Relaxed structures: amorphous Hf73Al17Ti10 oxide

A learned potential made each cell by melting and quenching, and DFT then relaxed it at 0 K.

A cell of the glass, with its volume free (Al6Hf25O67Ti4), relaxed in r2SCAN+rVV10:
102
Lattice="10.6583 0 0 0 10.6583 0 0 0 10.6583" pbc="T T T"
O 10.284 1.509 0.21
Hf 9.593 5.591 0.336
Hf 4.074 7.924 0.262
O 5.862 6.884 0.427
Hf 1.129 2.975 0.564
Hf 6.524 4.911 0.632
O 4.497 4.322 0.704
Hf 7.154 8.668 0.891
Hf 8.11 1.223 1.033
O 2.681 1.587 0.996
O 6.76 2.879 1.1
O 0.47 6.691 1.091
O 8.674 7.369 1.059
O 3.171 9.634 1.069
O 8.693 9.941 1.431
Hf 10.307 8.527 1.545
Hf 4.88 2.102 1.62
O 2.115 4.508 1.555
O 6.302 0.322 1.657
O 10.435 4.116 1.72
O 8.202 4.869 1.754
O 3.315 7.121 1.92
Hf 3.77 5.274 2.393
O 0.499 10.097 2.476
O 9.188 2.001 2.704
O 6.411 8.448 2.707
Al 9.086 3.787 2.938
O 5.859 5.451 2.865
Hf 0.824 5.625 2.858
O 4.035 0.845 3.047
Hf 2.498 10.172 2.954
O 4.111 3.34 3.152
O 6.179 1.958 3.498
O 0.152 7.424 3.524
Hf 5.873 10.445 3.64
O 4.203 9.184 3.744
Al 6.347 7.115 3.855
Hf 10.216 0.714 3.954
O 1.629 1.202 3.981
O 2.486 5.354 4.007
Hf 6.056 3.756 4.113
O 10.16 4.714 4.065
O 7.862 10.533 4.181
O 8.037 6.614 4.275
O 7.985 3.894 4.453
O 1.942 9.068 4.624
Hf 3.432 1.97 4.771
O 4.762 6.765 4.838
Al 3.457 8.124 4.936
O 9.984 9.642 4.994
Ti 8.837 5.421 5.302
O 6.575 8.479 5.31
O 4.98 0.622 5.383
O 9.647 1.631 5.603
O 4.755 3.768 5.562
Hf 0.393 8.017 5.558
Ti 8.143 9.514 5.674
O 2.213 3.282 5.848
Hf 3.183 5.073 5.93
O 2.347 7.008 5.915
O 10.377 6.108 6.197
O 2.764 0.825 6.522
O 6.97 5.859 6.488
O 4.02 8.741 6.598
Ti 5.722 7.288 6.652
Al 4.206 10.509 6.735
O 9.14 8.318 6.879
O 7.63 0.032 6.986
O 8.928 4.193 7.121
Hf 9.014 1.736 7.401
O 4.379 6.065 7.465
O 0.947 8.352 7.625
Hf 2.08 2.289 7.722
O 6.995 2.593 7.738
O 0.155 2.779 7.831
O 2.04 5.171 7.756
O 4.004 3.038 7.917
Hf 7.184 4.604 8.011
Hf 0.021 4.925 7.969
Hf 2.744 7.562 7.966
O 6.195 8.204 8.019
O 4.992 0.424 8.212
O 9.911 0.135 8.271
Al 5.451 2.237 8.644
Ti 9.817 8.433 8.602
Hf 6.797 10.041 8.779
O 10.02 6.629 9.031
O 1.817 0.731 9.157
O 3.301 9.004 9.223
O 5.705 4.13 9.314
Hf 3.707 4.622 9.328
O 8.204 8.813 9.537
O 2.285 3.299 9.627
Al 0.18 0.254 9.741
O 7.621 0.939 9.764
O 7.917 5.198 9.776
O 3.152 6.528 9.761
O 10.653 4.288 9.893
Hf 3.476 0.211 10.161
O 4.843 1.717 10.258
O 0.14 9.218 10.303
O 5.574 9.416 10.39

A cell of the glass, with its volume free (Al6Hf25O65Ti3), relaxed in r2SCAN+rVV10:
99
Lattice="10.7467 0 0 0 10.7467 0 0 0 10.7467" pbc="T T T"
O 7.087 1.54 0.196
O 5.341 8.655 0.312
Hf 10.11 2.23 0.386
O 1.243 1.307 0.474
O 3.241 6.638 0.45
Hf 5.897 10.649 0.59
O 7.835 9.38 0.652
O 4.114 0.777 0.8
Hf 7.241 7.4 0.823
O 3.152 3.306 0.983
O 9.732 0.241 1.12
O 5.749 3.476 1.074
Hf 4.427 4.966 1.134
O 8.985 6.334 1.162
Hf 0.985 10.002 1.282
O 5.932 6.18 1.777
Al 2.317 6.787 1.939
O 10.337 8.761 2.067
Hf 7.16 2.492 2.152
O 9.406 2.538 2.205
O 6.831 0.219 2.398
O 0.835 5.978 2.351
Hf 3.284 1.847 2.489
O 2.253 8.431 2.492
O 7.589 4.273 2.72
O 2.067 0.225 2.834
O 3.356 5.585 2.776
O 7.763 7.757 2.814
Hf 8.555 9.754 2.865
O 5.116 2.041 3.208
Hf 9.985 7.058 3.186
O 2.29 3 3.645
Hf 7.004 5.845 3.612
O 9.707 0.275 3.963
Hf 1.831 4.862 4.011
O 7.629 1.951 4.077
Hf 2.676 9.463 4.166
Hf 9.584 2.279 4.259
O 4.542 10.128 4.34
O 8.821 5.91 4.429
O 9.478 8.622 4.423
Hf 6.076 0.802 4.528
O 0.062 3.904 4.545
O 5.461 6.806 4.675
O 7.051 9.739 4.665
O 0.55 6.478 4.809
O 6.205 4.469 5.033
O 1.15 9.447 5.41
O 3.053 5.158 5.534
Al 4.755 5.388 5.522
O 3.283 8.019 5.466
Hf 5.603 8.619 5.498
O 8.609 3.37 5.863
Hf 9.973 5.071 5.949
Hf 9.952 10 5.872
O 10.58 1.511 5.96
O 3.067 1.184 6.343
O 5.807 1.526 6.328
Hf 1.465 7.611 6.45
Al 7.078 4.272 6.595
O 8.45 0.316 6.747
O 10.12 8.136 6.933
O 8.261 5.584 7.033
O 6.936 7.948 6.965
O 5.34 5.191 7.212
O 0.704 5.768 7.194
O 4.963 9.588 7.155
Hf 1.413 1.541 7.259
Hf 8.942 2.026 7.474
O 10.493 3.503 7.627
Hf 4.598 0.776 7.652
O 0.479 10.603 7.739
O 7.277 3.156 8.015
Hf 8.755 7.234 8.091
O 2.001 8.264 8.177
Ti 4.281 5.732 8.61
Hf 6.193 8.752 8.648
Ti 0.795 4.641 8.727
O 2.72 0.409 8.814
O 1.813 2.877 8.774
O 2.596 5.264 8.832
O 8.309 9.216 8.843
O 4.486 7.548 8.925
Al 1.519 9.718 8.979
O 4.72 2.301 9.128
O 9.956 6.001 9.247
O 5.844 10.632 9.272
O 9.379 1.294 9.422
O 7.252 7.066 9.58
Hf 6.486 3.203 9.9
O 5.231 4.948 9.935
O 0.058 9.536 10.091
Ti 9.149 10.232 10.127
Hf 2.955 1.973 10.166
Al 3.711 8.149 10.442
O 8.367 3.773 10.614
O 0.193 4.071 10.576
O 2.409 9.301 10.649
Al 9.489 5.151 10.723

A cell of the glass, with its volume free (Al6Hf25O67Ti4), relaxed in r2SCAN+rVV10:
102
Lattice="10.7957 0 0 0 10.7957 0 0 0 10.7957" pbc="T T T"
Al 6.842 1.364 0.033
O 10.083 2.603 0.135
Ti 1.096 1.964 0.256
O 2.986 2.299 0.476
O 2.728 5.02 0.56
Ti 3.977 0.714 0.796
O 5.011 4.203 0.966
O 5.824 0.209 1.06
O 7.54 2.525 1.146
Hf 8.583 9.564 1.087
O 1.973 0.334 1.165
O 6.737 8.636 1.326
Hf 1.813 9.104 1.533
O 2.519 7.249 1.557
O 10.408 8.808 1.627
Hf 4.099 5.931 1.718
O 3.824 9.674 1.72
O 6.244 6.288 1.761
Hf 6.823 4.266 1.878
Hf 9.407 2.35 2.05
O 0.636 2.205 2.17
O 8.938 0.378 2.338
Al 5.487 9.598 2.29
O 8.97 4.331 2.379
O 3.878 1.466 2.621
Hf 1.966 1.017 3.199
O 8.193 9.089 3.311
O 6.146 2.998 3.366
O 1.165 9.915 3.352
Hf 7.131 7.233 3.523
O 5.204 7.953 3.526
O 0.795 5.114 3.648
Al 9.888 5.212 3.578
O 3.795 5.59 3.713
O 9.293 6.879 3.66
Hf 10.219 8.891 3.728
O 5.97 10.662 3.67
O 6.995 5.232 3.831
O 8.863 2.216 4.082
Hf 7.942 0.323 4.284
Hf 5.024 1.6 4.351
O 1.825 2.532 4.552
Hf 2.27 4.534 4.731
O 3.107 0.441 4.811
Hf 7.542 3.537 4.904
O 2.848 8.429 4.913
Ti 4.095 7.119 4.999
O 9.82 10.402 5.003
O 9.243 4.764 5.234
O 6.771 1.673 5.38
O 4.234 3.262 5.502
O 10.695 7.952 5.464
O 7.321 7.304 5.554
O 2.493 6.229 5.798
Al 3.644 9.858 5.844
O 7.602 10.114 6.044
Hf 9.189 6.597 6.086
O 4.901 8.576 6.205
Hf 2.669 1.976 6.442
O 4.47 0.564 6.596
O 4.782 5.831 6.596
Al 9.289 9.959 6.649
O 1.694 3.836 6.679
Hf 1.559 7.783 6.668
O 6.826 3.93 6.796
Al 5.02 4.008 7.019
O 2.357 9.629 7.02
Hf 6.664 8.735 7.156
O 0.158 6.245 7.285
O 8.813 8.377 7.401
O 9.709 0.361 7.758
O 1.602 1.151 7.775
O 4.058 2.714 7.99
O 8.578 5.964 8.023
O 0.35 8.68 8.213
Hf 0.718 4.433 8.324
Ti 4.497 6.408 8.334
O 2.998 7.511 8.339
O 9.674 3.501 8.402
Hf 4.899 0.752 8.543
O 6.251 10.154 8.509
O 6.163 7.345 8.641
Hf 7.621 4.27 8.715
O 5.434 4.648 8.801
Hf 1.587 10.229 8.831
O 2.939 5.203 8.86
Hf 9.844 7.326 8.976
Hf 9.415 1.549 9.243
O 7.466 2.288 9.253
O 3.465 10.727 9.642
O 1.534 3.21 9.655
O 0.418 6.052 9.802
O 0.351 0.556 10.039
Hf 3.779 3.703 10.077
O 5.168 1.871 10.259
Hf 2.292 6.74 10.25
O 8.546 8.001 10.379
O 1.649 8.725 10.385
O 8.29 0.246 10.538
O 7.461 5.227 10.53
O 4.536 6.829 10.553
Hf 6.641 7.079 10.647

A cell of the glass, with its volume free (Al6Hf26O67Ti3), relaxed in r2SCAN+rVV10:
102
Lattice="10.5616 0 0 0 10.5616 0 0 0 10.5616" pbc="T T T"
O 1.477 1.361 0.06
O 7.342 4.05 0.115
O 1.91 5.519 0.113
Al 2.986 2.253 0.285
O 10.315 3.538 0.304
O 10.54 7.623 0.538
O 6.415 7.358 0.571
O 5.09 3.298 0.827
Ti 1.823 7.483 0.755
Hf 3.799 4.869 1.006
O 2.135 9.359 0.977
O 3.717 0.966 1.305
Al 0.95 4.391 1.267
Hf 10.08 1.77 1.513
O 4.884 9.308 1.454
O 2.438 3.407 1.641
O 3.304 6.788 1.928
Hf 6.797 3.684 2.11
O 0.948 5.859 2.2
Hf 5.249 7.51 2.238
Hf 9.743 6.916 2.435
O 5.383 5.269 2.454
O 8.43 5.297 2.524
O 8.916 8.688 2.479
O 8.409 2.428 2.631
Al 1.628 9.787 2.59
O 0.646 0.675 2.685
O 0.196 3.413 2.765
O 6.926 0.045 2.895
Hf 4.777 0.405 2.918
O 1.022 8.166 2.969
O 5.75 2.234 3.07
O 6.478 7.899 3.631
O 3.064 9.773 3.642
Ti 7.795 9.192 3.739
Hf 1.819 2.938 3.931
Hf 2.026 6.623 3.894
O 3.324 1.652 4.003
O 2.903 4.642 4.032
Hf 9.164 4.305 4.188
O 10.304 6.199 4.277
O 6.924 3.93 4.386
Hf 7.244 1.498 4.454
O 4.061 6.871 4.457
Hf 4.925 4.828 4.61
O 5.535 0.078 4.869
O 8.668 0.06 4.859
O 0.449 4.078 5.325
O 8.475 8.195 5.283
Hf 2.67 0.192 5.422
O 1.209 1.686 5.423
O 8.775 2.695 5.502
O 1.61 7.07 5.79
O 8.591 5.345 5.872
O 4.848 3.465 6.029
O 5.826 5.873 6.056
Al 4.501 7.493 6.091
O 1.028 9.63 6.14
O 5.995 8.366 6.364
O 3.624 9.125 6.35
Hf 9.524 9.573 6.439
O 6.666 1.563 6.509
Hf 0.078 5.905 6.475
Hf 7.473 6.982 6.647
O 3.887 1.009 6.829
Hf 10.491 2.6 6.76
Hf 6.893 3.585 6.78
Hf 5.596 10.299 6.847
O 2.602 4.413 7.205
O 9.411 7.444 7.358
O 9.913 0.796 7.55
O 3.652 6.974 7.539
O 7.718 9.927 7.484
Hf 2.042 8.406 7.634
Hf 3.631 2.797 7.739
O 10.385 4.358 7.858
O 1.509 2.031 8.044
O 7.492 5.103 8.081
O 8.361 2.697 8.245
O 1.031 6.644 8.229
O 5.57 3.365 8.43
O 0.115 9.257 8.591
O 7.07 7.46 8.676
O 2.413 10.15 8.738
Hf 2.758 5.635 8.756
Ti 0.866 0.613 9.042
Hf 8.227 0.694 8.956
O 5.267 9.566 9.1
Hf 9.103 4.189 9.399
Hf 9.421 7.901 9.419
O 4.105 1.482 9.537
O 3.126 3.691 9.698
Hf 6.608 5.769 9.771
O 2.725 7.806 9.761
Al 5.614 2.441 9.928
Al 6.552 8.682 9.884
O 4.607 5.752 9.959
O 6.808 1.255 10.146
O 8.819 6.054 10.076
O 8.17 9.339 10.057
O 9.713 0.922 10.268
Hf 3.701 10.079 10.351
